Relaxed structures from a DFT study of Ta at the coincidence interface of Ru(0001) with TiN(001)

They can include metastable forms and reference structures, such as a clean host or a free molecule. Learned potentials proposed many of the starting structures, and made any amorphous part.

A slab (N44Ru96TaTi44), relaxed in r2SCAN with the first 38 atoms held:
185
Lattice="-2.7043 9.368 0 -10.8172 0 0 0 0 32.19" pbc="T T F"
N -4.201 0.799 12.841
Ti -6.295 1.341 12.812
Ti -3.885 2.95 12.849
N -5.932 3.42 12.803
Ti -7.97 3.885 12.824
Ti -5.561 5.494 12.841
N -7.658 6.037 12.838
N -5.207 7.596 12.832
Ti -7.274 8.098 12.827
N -9.36 8.602 12.834
Ti -2.168 0.465 12.855
N -8.354 1.766 12.853
N -1.807 2.53 12.89
N -10.05 4.297 12.887
Ti -1.456 4.745 12.945
N -3.506 5.061 12.86
Ti -9.691 6.379 12.852
N -11.797 6.827 12.91
Ti -3.165 7.312 12.892
Ti -11.395 8.887 12.901
N -2.778 9.357 12.914
Ti -10.409 2.086 12.95
Ru -7.976 2.171 14.945
Ru -5.228 7.061 14.946
Ru -3.906 0.036 14.987
Ru -2.406 2.287 15.001
Ru -9.383 4.516 14.982
Ru -3.836 4.66 14.959
Ru -7.951 6.779 14.987
Ru -9.302 9.159 14.955
Ru -5.298 2.245 15.125
Ru -6.622 4.506 15.125
Ru -3.728 9.281 15.093
Ru -10.725 6.883 15.151
Ru -2.468 6.917 15.277
Ru -12.013 9.252 15.31
Ru -10.657 2.24 15.373
Ru -11.979 4.565 15.367
Ta -6.04 8.954 4.963
N -2.159 0.388 6.313
N -7.241 8.14 6.271
N -6.369 1.354 6.519
N -10.493 2.141 6.504
N -3.858 3.052 6.529
N -8.037 3.862 6.505
N -1.365 4.676 6.521
N -5.535 5.485 6.522
N -9.732 6.4 6.496
N -3.028 7.181 6.543
N -11.466 8.956 6.503
Ti -4.379 1.125 6.638
Ti -7.694 5.902 6.643
Ti -5.009 7.412 6.648
Ti -9.47 8.541 6.639
Ti -10.757 0.006 6.656
Ti -8.408 1.767 6.686
Ti -1.712 2.634 6.666
Ti -5.972 3.482 6.685
Ti -10.115 4.267 6.692
Ti -3.421 5.052 6.708
Ti -11.816 6.772 6.697
N -0.029 0.004 8.641
Ti -2.126 0.428 8.602
N -4.22 0.868 8.632
N -5.941 3.423 8.648
N -7.647 5.979 8.62
N -5.177 7.666 8.643
Ti -7.272 8.109 8.596
N -9.372 8.535 8.62
Ti -6.32 1.278 8.672
N -8.406 1.725 8.659
Ti -10.504 2.105 8.674
N -1.75 2.561 8.654
Ti -3.831 2.979 8.689
Ti -8.033 3.869 8.676
N -10.113 4.267 8.672
Ti -1.368 4.676 8.7
N -3.456 5.114 8.68
Ti -5.562 5.547 8.682
Ti -9.717 6.431 8.661
N -11.817 6.812 8.67
Ti -3.082 7.269 8.698
Ti -11.465 8.949 8.671
Ti -0.031 0.019 10.747
N -2.12 0.427 10.748
Ti -4.194 0.835 10.709
Ti -8.404 1.725 10.742
Ti -5.932 3.421 10.712
Ti -7.661 6.003 10.697
Ti -5.187 7.654 10.728
N -7.279 8.105 10.722
Ti -9.38 8.551 10.71
N -6.3 1.295 10.758
N -10.481 2.142 10.817
Ti -1.739 2.568 10.761
N -3.838 2.978 10.78
N -8.024 3.853 10.77
Ti -10.119 4.255 10.778
N -1.375 4.69 10.828
Ti -3.461 5.105 10.752
N -5.56 5.543 10.77
N -9.743 6.401 10.78
Ti -11.825 6.812 10.76
N -3.095 7.242 10.806
N -11.467 8.955 10.8
Ru -6.585 7.727 17.116
Ru -7.894 0.669 17.227
Ru -5.227 0.675 17.152
Ru -2.515 0.671 17.176
Ru -6.587 2.997 17.207
Ru -3.876 3.025 17.191
Ru -7.927 5.329 17.177
Ru -5.23 5.386 17.168
Ru -9.263 7.674 17.16
Ru -3.893 7.7 17.213
Ru -9.246 3.031 17.276
Ru -10.596 5.375 17.301
Ru -2.551 5.354 17.304
Ru -11.975 7.713 17.339
Ru -10.643 0.679 17.356
Ru -1.201 3.008 17.352
Ru -5.226 2.233 19.337
Ru -6.572 4.58 19.336
Ru -3.903 4.573 19.343
Ru -7.92 6.92 19.324
Ru -5.246 6.923 19.327
Ru -9.268 9.251 19.333
Ru -6.585 9.259 19.32
Ru -7.922 2.228 19.359
Ru -2.555 2.223 19.357
Ru -10.624 2.252 19.403
Ru -11.985 4.592 19.392
Ru -9.271 4.58 19.373
Ru -10.619 6.926 19.38
Ru -2.538 6.926 19.383
Ru -11.971 9.274 19.399
Ru -3.9 9.256 19.366
Ru -10.641 0.674 21.513
Ru -7.922 0.676 21.516
Ru -5.225 0.676 21.48
Ru -2.53 0.679 21.507
Ru -9.278 3.019 21.528
Ru -6.575 3.02 21.488
Ru -3.881 3.022 21.508
Ru -1.181 3.017 21.505
Ru -10.632 5.361 21.524
Ru -7.924 5.364 21.491
Ru -5.231 5.366 21.499
Ru -2.533 5.361 21.503
Ru -11.987 7.7 21.52
Ru -9.273 7.704 21.496
Ru -6.582 7.705 21.484
Ru -3.884 7.704 21.501
Ru -7.926 2.239 23.643
Ru -5.231 2.235 23.646
Ru -2.529 2.239 23.647
Ru -9.279 4.583 23.646
Ru -6.581 4.58 23.647
Ru -3.881 4.581 23.643
Ru -10.631 6.925 23.649
Ru -7.93 6.923 23.642
Ru -5.233 6.922 23.64
Ru -11.987 9.266 23.65
Ru -9.28 9.264 23.641
Ru -6.585 9.261 23.64
Ru -3.882 9.264 23.648
Ru -10.638 2.24 23.652
Ru -11.992 4.58 23.653
Ru -2.53 6.923 23.651
Ru -10.635 0.673 25.688
Ru -7.93 0.675 25.69
Ru -5.225 0.676 25.688
Ru -2.531 0.678 25.69
Ru -9.285 3.019 25.693
Ru -6.577 3.018 25.689
Ru -3.882 3.018 25.691
Ru -1.171 3.016 25.689
Ru -10.639 5.361 25.691
Ru -7.928 5.36 25.69
Ru -5.233 5.359 25.69
Ru -2.523 5.362 25.688
Ru -11.989 7.7 25.689
Ru -9.281 7.701 25.69
Ru -6.58 7.701 25.689
Ru -3.88 7.706 25.688
